Relaxed structures from a DFT study of interstitial H in amorphous In-Zn oxide (In:Zn = 2:1)

They can include metastable forms and reference structures, such as a clean host or a free molecule. Learned potentials proposed many of the starting structures, and made any amorphous part.

A periodic cell (HIn48O96Zn24, charge -1), relaxed in HSE06:
169
Lattice="13.0218 0 0 0 13.0218 0 0 0 13.0218" pbc="T T T"
In 0.559 1.627 -0.001
Zn 5.699 10.938 0.031
O 3.527 4.849 0.233
In 0.012 7.609 0.278
O 2.184 7.71 0.428
O 2.592 1.152 0.451
O 2.608 10.998 0.511
O 4.992 2.139 0.619
O 10.947 8.041 0.595
Zn 12.817 4.681 0.786
Zn 9.964 6.314 0.843
Zn 3.301 9.273 0.893
O 0.36 12.787 0.911
In 6.862 2.792 1.045
In 5.793 5.945 1.042
Zn 7.218 8.727 1.019
O 10.85 4.351 1.113
O 6.544 12.316 1.074
In 3.145 3.042 1.159
O 0.914 3.227 1.292
O 5.219 9.428 1.301
In 8.53 11.723 1.342
O 10.208 0.068 1.395
O 7.69 6.884 1.496
O 11.547 10.438 1.5
In 2.44 12.575 1.832
O 0.375 6.307 1.918
O 8.555 9.749 2.086
In 2.422 6.765 2.345
In 12.101 12.169 2.391
O 6.195 4.332 2.514
In 10.561 8.879 2.486
O 4.49 6.655 2.626
O 7.338 1.71 2.815
O 10.395 6.516 2.834
O 2.732 8.899 2.87
O 3.011 3.999 3.005
In 5.999 12.762 3.122
O 3.863 0.045 3.199
Zn 9.38 0.816 3.153
In 10.464 4.258 3.151
In 4.881 8.842 3.297
O 1.086 11.666 3.302
O 8.145 12.249 3.396
In 8.4 6.807 3.585
O 12.4 8.646 3.65
O 0.987 1.429 3.841
In 4.66 4.849 3.845
In 1.226 3.477 3.871
In 12.625 6.556 3.882
O 5.78 10.697 3.86
O 10.315 2.361 4.004
O 8.628 4.78 4.033
O 6.826 8.089 3.965
In 1.182 9.76 4.012
O 11.193 12.891 4.022
O 12.363 4.473 4.063
In 7.286 3.217 4.228
In 7.905 10.169 4.24
O 1.731 6.468 4.282
O 9.576 8.695 4.346
Zn 12.186 1.477 4.46
Zn 2.399 0.109 4.609
O 5.429 3.428 5.291
O 5.884 12.936 5.336
O 4.329 8.795 5.403
O 4.751 6.126 5.473
In 11.326 8.788 5.617
O 9.037 11.302 5.694
Zn 10.907 11.906 5.682
O 8.039 1.998 5.769
O 1.49 4.108 5.828
O 11.674 6.694 5.823
In 2.805 7.324 5.838
O 1.337 8.82 5.843
O 12.317 10.582 5.812
In 4.91 10.941 5.834
Zn 4.981 1.557 5.934
O 2.818 11.514 5.947
Zn 7.793 12.973 5.915
In 6.195 7.791 5.96
O 3.068 1.268 6.085
In 10.088 2.382 6.24
O 12.246 2.43 6.209
O 6.833 9.809 6.287
In 12.563 4.628 6.503
O 7.931 6.715 6.484
O 10.664 0.377 6.87
Zn 2.13 2.713 6.933
O 10.457 4.445 6.95
Zn 9.871 6.497 6.874
In 4.828 4.841 7.086
In 1.046 10.458 7.107
O 10.084 8.726 7.288
Zn 2.77 12.91 7.416
Zn 12.645 1.007 7.482
In 8.532 10.375 7.497
Zn 7.327 2.708 7.576
O 3.059 6.228 7.617
O 5.736 1.618 7.768
O 0.864 12.472 7.805
O 7.835 12.517 7.86
O 5.546 7.509 8.011
O 5.03 11.068 8.035
O 3.647 3.493 8.091
O 6.589 4.494 8.112
O 9.136 2.305 8.205
O 0.33 5.152 8.348
In 7.35 6.47 8.527
O 2.394 9.391 8.533
O 1.198 2.151 8.566
Zn 5.913 9.422 8.59
In 9.701 0.216 8.775
In 6.008 12.846 8.843
O 9.446 6.239 8.926
O 12.689 10.269 8.864
In 9.74 4.151 8.966
In 2.242 4.648 9.138
In 3.633 7.545 9.11
In 10.919 9.179 9.107
O 7.715 9.271 9.098
O 9.811 11.064 9.149
O 3.612 12.963 9.191
O 11.753 0.831 9.293
Zn 4.921 2.485 9.325
In 3.518 10.868 9.642
O 12.226 7.677 9.763
In 12.995 12.214 9.781
Zn 2.43 1.367 9.967
In 0.85 8.97 10.094
In 12.755 2.497 10.181
O 4.63 9.102 10.189
O 11.291 4.038 10.329
O 3.913 5.457 10.29
In 12.678 5.711 10.269
O 6.155 1.308 10.494
O 1.976 7.264 10.452
O 8.508 3.705 10.583
O 7.26 6.833 10.583
O 1.655 11.017 10.624
O 6.636 11.688 10.552
O 9.176 0.547 10.751
O 1.063 4.056 10.757
Zn 9.313 7.089 10.782
In 8.341 10.431 10.767
O 3.777 2.435 10.928
O 9.914 8.914 10.965
O 0.909 0.836 11.061
Zn 7.868 1.93 11.088
H 6.804 12.482 11.076
Zn 6.02 8.172 11.357
Zn 7.572 5.14 11.485
O 11.951 11.764 11.64
Zn 4.567 4.058 11.687
In 3.114 6.472 12.016
O 0.042 9.324 12.145
In 4.567 0.693 12.157
O 11.638 2.031 12.222
In 10.112 3.649 12.23
O 9.406 5.712 12.156
In 10.468 0.212 12.295
O 12.653 5.894 12.314
O 7.013 9.58 12.284
In 10.989 9.923 12.504
In 0.844 11.256 12.531
O 9.348 11.278 12.468
O 4.973 7.181 12.611
O 6.275 4.42 12.652
O 8.552 2.375 12.962

A periodic cell (In48O96Zn24), relaxed in r2SCAN:
168
Lattice="13.0218 0 0 0 13.0218 0 0 0 13.0218" pbc="T T T"
O 3.628 4.834 0.184
O 2.708 1.083 0.293
In 0.026 7.563 0.268
O 2.223 7.678 0.397
O 5.078 2.062 0.583
O 10.948 8.024 0.582
O 2.616 10.976 0.561
Zn 12.833 4.627 0.746
Zn 9.926 6.32 0.832
Zn 3.31 9.248 0.893
O 0.412 12.82 0.921
In 6.952 2.751 1.004
In 5.856 5.918 1.009
Zn 7.238 8.734 0.959
O 6.441 12.316 1.012
In 3.209 3.01 1.073
O 10.863 4.329 1.091
O 0.988 3.19 1.198
O 5.251 9.39 1.251
In 8.446 11.737 1.305
O 10.203 0.036 1.411
O 7.758 6.891 1.46
O 11.693 10.413 1.467
In 2.452 12.606 1.826
O 0.395 6.239 1.885
O 8.567 9.749 2.042
In 2.451 6.695 2.312
In 12.109 12.186 2.38
O 6.226 4.289 2.465
In 10.585 8.907 2.464
O 4.537 6.647 2.59
O 7.378 1.678 2.788
O 10.43 6.502 2.826
O 3.019 4.036 2.903
O 2.738 8.861 2.857
In 10.469 4.239 3.131
In 5.971 12.76 3.097
O 3.858 0.12 3.2
Zn 9.38 0.777 3.159
In 4.89 8.826 3.27
O 1.119 11.697 3.342
O 8.114 12.227 3.361
In 8.438 6.816 3.596
O 12.413 8.64 3.639
O 0.991 1.426 3.774
In 1.259 3.481 3.831
In 4.685 4.833 3.796
In 12.611 6.542 3.841
O 5.76 10.695 3.841
O 6.848 8.104 3.945
O 10.316 2.334 3.984
O 8.637 4.772 4.031
In 1.196 9.758 4.011
O 11.186 12.874 4.03
O 12.374 4.447 4.056
In 7.3 3.196 4.205
O 1.727 6.428 4.248
In 7.902 10.172 4.218
O 9.589 8.715 4.333
Zn 12.2 1.469 4.423
Zn 2.345 0.067 4.599
O 5.417 3.401 5.256
O 5.877 12.921 5.348
O 4.763 6.117 5.432
O 4.329 8.785 5.397
In 11.347 8.777 5.621
O 9.006 11.347 5.696
Zn 10.913 11.877 5.682
O 8.033 1.965 5.759
O 1.537 4.114 5.794
O 11.655 6.676 5.807
In 2.801 7.298 5.798
O 12.333 10.581 5.813
In 4.907 10.926 5.843
Zn 4.951 1.539 5.897
In 6.2 7.774 5.938
O 1.322 8.787 5.851
O 2.818 11.486 5.946
Zn 7.77 12.968 5.945
O 3.046 1.236 6.05
In 10.1 2.357 6.208
O 12.273 2.406 6.175
O 6.816 9.803 6.308
O 7.934 6.657 6.44
In 12.574 4.61 6.456
O 10.667 0.357 6.85
Zn 9.873 6.459 6.828
Zn 2.107 2.686 6.884
O 10.451 4.415 6.911
In 4.805 4.802 7.027
In 1.096 10.442 7.126
O 10.033 8.723 7.27
Zn 12.651 0.977 7.449
Zn 2.78 12.885 7.414
In 8.518 10.387 7.501
Zn 7.347 2.677 7.551
O 3.071 6.21 7.59
O 5.731 1.638 7.732
O 0.871 12.477 7.796
O 7.784 12.503 7.933
O 3.617 3.467 8.049
O 5.587 7.504 7.995
O 6.542 4.417 8.128
O 5.009 11.091 8.108
O 9.14 2.268 8.197
O 0.316 5.141 8.313
O 1.165 2.169 8.507
In 7.342 6.373 8.491
O 2.449 9.42 8.586
Zn 5.848 9.405 8.577
In 9.716 0.201 8.757
In 5.92 12.875 8.835
In 9.754 4.129 8.937
O 9.458 6.224 8.884
O 12.721 10.263 8.853
In 2.246 4.681 9.095
In 3.631 7.565 9.067
In 10.956 9.162 9.063
O 9.872 11.061 9.117
O 3.611 0.03 9.16
O 7.608 9.528 9.199
O 11.739 0.824 9.283
Zn 4.941 2.55 9.254
O 12.244 7.672 9.741
In 13.013 12.211 9.786
Zn 2.436 1.45 9.868
In 3.599 10.937 9.886
In 12.752 2.508 10.126
In 0.89 8.962 10.086
O 3.977 5.443 10.238
O 4.646 9.022 10.216
O 11.296 4.044 10.312
In 12.709 5.715 10.252
O 1.952 7.174 10.409
O 6.174 1.189 10.48
O 7.316 6.836 10.536
O 8.504 3.644 10.558
O 9.075 0.33 10.741
O 1.097 4.041 10.736
Zn 9.365 7.081 10.744
O 1.642 11.027 10.662
In 8.467 10.511 10.787
O 3.839 2.466 10.874
O 9.938 8.912 10.935
O 0.949 0.86 10.982
Zn 7.902 1.842 11.043
Zn 6.096 8.186 11.301
Zn 7.608 5.135 11.433
O 4.762 11.809 11.485
Zn 4.656 4.109 11.605
O 11.964 11.767 11.657
In 4.638 0.789 12.029
In 3.186 6.483 11.971
O 9.424 5.701 12.122
O 0.077 9.278 12.127
O 11.649 2.007 12.177
In 10.144 3.642 12.204
O 7.062 9.652 12.2
In 10.448 0.225 12.306
O 12.608 5.854 12.301
In 11.035 9.894 12.493
O 9.391 11.261 12.507
O 6.352 4.365 12.614
O 5.074 7.152 12.556
In 0.84 11.214 12.581
In 0.614 1.609 12.925
O 8.634 2.251 12.903
Zn 5.625 10.877 12.964
